Relaxed structures: C2/m Nb2Se(001) on P-3m1 ZrS2(0001)

4 cells of Nb2Se(001) on 8 of ZrS2(0001), with [1-10] along [11-20]; the film is strained by +2.4% and −4.5% in the plane and +1.2% along its normal. The learned potential PET-MAD placed the film on the substrate, for up to three pairs of terminations. DFT then relaxed up to 6 Å on each side of the interface, with the rest of the substrate held and the rest of the film rigid, and the same atoms of each slab alone.

The interface (64 Nb, 64 S, 32 Se and 32 Zr atoms), relaxed in r2SCAN+rVV10:
192
Lattice="-7.3558 0 0 3.6779 -12.7406 0 0 0 53.76" pbc="T T F"
S -1.84 -11.686 7.282
S 1.838 -11.686 7.282
S -3.679 -8.501 7.282
S -0.001 -8.501 7.282
S -5.518 -5.316 7.282
S -1.84 -5.316 7.282
S -3.679 -2.131 7.282
S -0.001 -2.131 7.282
Zr -1.843 -9.568 8.72
Zr 1.835 -9.568 8.72
Zr -3.681 -6.383 8.72
Zr -0.004 -6.383 8.72
Zr -5.52 -3.198 8.72
Zr -1.843 -3.198 8.72
Zr -3.682 -0.013 8.72
Zr -0.004 -0.013 8.72
S -3.678 -10.621 10.154
S 0 -10.621 10.154
S -1.839 -7.436 10.154
S 1.839 -7.436 10.154
S -3.678 -4.251 10.154
S 0 -4.251 10.154
S -5.517 -1.066 10.154
S -1.839 -1.066 10.154
S -1.839 -11.679 13.076
S 1.839 -11.679 13.076
S -3.678 -8.494 13.076
S 0 -8.494 13.076
S -5.517 -5.309 13.076
S -1.839 -5.309 13.076
S -3.678 -2.123 13.076
S 0 -2.123 13.076
Zr -1.839 -9.555 14.517
Zr 1.839 -9.555 14.517
Zr -3.678 -6.37 14.517
Zr 0 -6.37 14.517
Zr -5.517 -3.185 14.517
Zr -1.839 -3.185 14.517
Zr -3.678 0 14.517
Zr 0 0 14.517
S -3.678 -10.617 15.957
S 0 -10.617 15.957
S -1.839 -7.432 15.957
S 1.839 -7.432 15.957
S -3.678 -4.247 15.957
S 0 -4.247 15.957
S -5.517 -1.062 15.957
S -1.839 -1.062 15.957
S -1.839 -11.679 18.932
S 1.839 -11.679 18.932
S -3.678 -8.494 18.932
S 0 -8.494 18.932
S -5.517 -5.309 18.932
S -1.839 -5.309 18.932
S -3.678 -2.123 18.932
S 0 -2.123 18.932
Zr -1.839 -9.555 20.373
Zr 1.839 -9.555 20.373
Zr -3.678 -6.37 20.373
Zr 0 -6.37 20.373
Zr -5.517 -3.185 20.373
Zr -1.839 -3.185 20.373
Zr -3.678 0 20.373
Zr 0 0 20.373
S -3.678 -10.617 21.814
S 0 -10.617 21.814
S -1.839 -7.432 21.814
S 1.839 -7.432 21.814
S -3.678 -4.247 21.814
S 0 -4.247 21.814
S -5.517 -1.062 21.814
S -1.839 -1.062 21.814
S -1.871 -11.668 24.701
S 1.847 -11.689 24.698
S -3.674 -8.505 24.681
S -0.031 -8.453 24.731
S -5.521 -5.295 24.742
S -1.781 -5.309 24.725
S -3.65 -2.14 24.732
S 0.023 -2.121 24.725
Zr -3.675 -12.725 26.145
Zr -0.025 -12.71 26.112
Zr -1.849 -9.536 26.148
Zr 1.815 -9.538 26.091
Zr -3.655 -6.362 26.081
Zr -1.801 -3.182 26.149
Zr 0.018 -6.35 26.224
Zr -5.503 -3.152 26.169
S -0.019 -10.584 27.532
S 1.937 -7.417 27.6
S 0.029 -4.23 27.633
S -5.512 -1.014 27.588
S -3.761 -10.609 27.695
S -1.909 -7.454 27.665
S -3.599 -4.239 27.66
S -1.84 -1.035 27.68
Nb -3.787 -7.422 30.201
Se 0.3 -11.694 30.339
Nb 2.714 -10.58 30.271
Se 1.167 -8.539 30.342
Se -5.287 -5.332 30.32
Nb -2.9 -4.253 30.272
Se -4.321 -2.128 30.326
Nb -1.925 -1.046 30.305
Se -3.163 -12.701 30.676
Se -2.233 -9.49 30.683
Se -1.352 -6.305 30.709
Se -0.439 -3.144 30.696
Nb 0.018 -9.969 32.349
Nb 0.922 -6.784 32.341
Nb -5.514 -3.596 32.328
Nb -4.581 -0.409 32.339
Nb 1.971 -12.138 32.515
Nb -4.47 -8.944 32.486
Nb -3.58 -5.782 32.471
Nb -2.653 -2.596 32.505
Nb -2.73 -11.063 32.703
Nb -1.814 -7.878 32.716
Nb -0.905 -4.692 32.725
Nb 0.023 -1.509 32.71
Nb -0.298 -11.62 34.664
Nb 0.625 -8.431 34.664
Nb -5.816 -5.245 34.661
Nb -4.898 -2.063 34.664
Nb 2.341 -10.564 34.844
Nb -4.096 -7.379 34.844
Nb -3.176 -4.194 34.844
Nb -2.257 -1.008 34.844
Nb -3.099 -12.699 35.067
Nb -2.179 -9.514 35.067
Nb -1.26 -6.329 35.067
Nb -0.34 -3.144 35.067
Se 0.117 -9.979 36.678
Se 1.037 -6.794 36.678
Se -5.4 -3.608 36.678
Se -4.48 -0.423 36.678
Se -3.318 -10.992 37.081
Se -2.398 -7.806 37.081
Se -1.479 -4.621 37.081
Se -0.559 -1.436 37.081
Nb 1.618 -12.069 37.254
Nb 2.537 -8.884 37.254
Nb -3.899 -5.699 37.254
Nb -2.98 -2.514 37.254
Nb -4.235 -10.736 39.538
Nb -3.316 -7.551 39.538
Nb -2.396 -4.365 39.538
Nb -1.477 -1.18 39.538
Se 0.704 -11.811 39.711
Se 1.624 -8.626 39.711
Se -4.813 -5.441 39.711
Se -3.893 -2.256 39.711
Se -1.813 -9.64 40.113
Se -0.894 -6.455 40.113
Se 0.026 -3.27 40.113
Se -6.41 -0.085 40.113
Nb 0.485 -10.101 41.728
Nb 1.405 -6.916 41.728
Nb -5.032 -3.731 41.728
Nb -4.112 -0.546 41.728
Nb 2.405 -12.238 41.948
Nb -4.031 -9.053 41.948
Nb -3.112 -5.868 41.948
Nb -2.192 -2.683 41.948
Nb -2.304 -11.181 42.134
Nb -1.385 -7.996 42.134
Nb -0.465 -4.811 42.134
Nb 0.454 -1.626 42.134
Nb 0.045 -11.67 44.099
Nb 0.965 -8.485 44.099
Nb -5.471 -5.3 44.099
Nb -4.552 -2.115 44.099
Nb 2.767 -10.625 44.23
Nb -3.669 -7.44 44.23
Nb -2.75 -4.254 44.23
Nb -1.83 -1.069 44.23
Nb -1.761 -9.603 44.498
Nb -0.841 -6.418 44.498
Nb 0.078 -3.233 44.498
Nb -6.358 -0.048 44.498
Se 0.405 -10.014 46.206
Se 1.324 -6.829 46.206
Se -5.112 -3.644 46.206
Se -4.192 -0.459 46.206
Nb 1.937 -12.113 46.316
Nb -4.499 -8.928 46.316
Nb -3.58 -5.743 46.316
Nb -2.66 -2.558 46.316
Se -3.017 -11.035 46.533
Se -2.097 -7.85 46.533
Se -1.178 -4.665 46.533
Se -0.258 -1.48 46.533

The strained slab of C2/m Nb2Se(001) alone (64 Nb and 32 Se atoms), relaxed in r2SCAN+rVV10:
96
Lattice="-7.3558 0 0 3.6779 -12.7406 0 0 0 30.24" pbc="T T F"
Se 1.24 -8.477 6.947
Se -4.277 -2.106 6.948
Se 0.307 -11.657 6.95
Se -5.21 -5.287 6.95
Nb 2.692 -10.583 7.178
Nb -3.735 -7.372 7.177
Nb -2.825 -4.213 7.178
Nb -1.896 -1.002 7.177
Se -3.103 -12.676 7.339
Se -1.264 -6.306 7.339
Se -2.201 -9.486 7.354
Se -0.362 -3.115 7.354
Nb 0 -9.923 9.025
Nb 0.922 -6.742 9.025
Nb -5.517 -3.553 9.025
Nb -4.595 -0.371 9.025
Nb 1.953 -12.099 9.266
Nb -4.476 -8.916 9.258
Nb -3.564 -5.729 9.265
Nb -2.637 -2.546 9.258
Nb -2.716 -11.028 9.412
Nb -1.795 -7.835 9.412
Nb -0.877 -4.658 9.412
Nb 0.044 -1.465 9.412
Nb -0.315 -11.569 11.384
Nb 0.607 -8.385 11.383
Nb -5.831 -5.199 11.384
Nb -4.909 -2.014 11.383
Nb 2.33 -10.519 11.57
Nb -4.107 -7.334 11.57
Nb -3.187 -4.149 11.57
Nb -2.267 -0.964 11.57
Nb -3.11 -12.655 11.793
Nb -2.19 -9.47 11.793
Nb -1.27 -6.285 11.793
Nb -0.351 -3.099 11.793
Se 0.106 -9.934 13.405
Se 1.026 -6.749 13.405
Se -5.41 -3.564 13.405
Se -4.491 -0.379 13.405
Se -3.328 -10.947 13.808
Se -2.409 -7.762 13.808
Se -1.489 -4.577 13.808
Se -0.57 -1.391 13.808
Nb 1.607 -12.024 13.981
Nb 2.527 -8.839 13.981
Nb -3.91 -5.654 13.981
Nb -2.99 -2.469 13.981
Nb -4.246 -10.691 16.264
Nb -3.326 -7.506 16.264
Nb -2.407 -4.321 16.264
Nb -1.488 -1.136 16.264
Se 0.694 -11.767 16.437
Se 1.613 -8.582 16.437
Se -4.823 -5.396 16.437
Se -3.904 -2.211 16.437
Se -1.824 -9.596 16.839
Se -0.904 -6.411 16.839
Se 0.015 -3.225 16.839
Se -6.421 -0.04 16.839
Nb 0.474 -10.057 18.454
Nb 1.394 -6.872 18.454
Nb -5.042 -3.687 18.454
Nb -4.123 -0.501 18.454
Nb 2.394 -12.194 18.674
Nb -4.042 -9.008 18.674
Nb -3.122 -5.823 18.674
Nb -2.203 -2.638 18.674
Nb -2.315 -11.137 18.861
Nb -1.395 -7.952 18.861
Nb -0.476 -4.766 18.861
Nb 0.444 -1.581 18.861
Nb 0.035 -11.626 20.825
Nb 0.954 -8.441 20.825
Nb -5.482 -5.256 20.825
Nb -4.563 -2.07 20.825
Nb 2.756 -10.58 20.956
Nb -3.68 -7.395 20.956
Nb -2.76 -4.21 20.956
Nb -1.841 -1.025 20.956
Nb -1.772 -9.559 21.224
Nb -0.852 -6.373 21.224
Nb 0.067 -3.188 21.224
Nb -6.369 -0.003 21.224
Se 0.394 -9.969 22.932
Se 1.314 -6.784 22.932
Se -5.123 -3.599 22.932
Se -4.203 -0.414 22.932
Nb 1.926 -12.069 23.043
Nb -4.51 -8.883 23.043
Nb -3.591 -5.698 23.043
Nb -2.671 -2.513 23.043
Se -3.027 -10.99 23.259
Se -2.108 -7.805 23.259
Se -1.188 -4.62 23.259
Se -0.269 -1.435 23.259
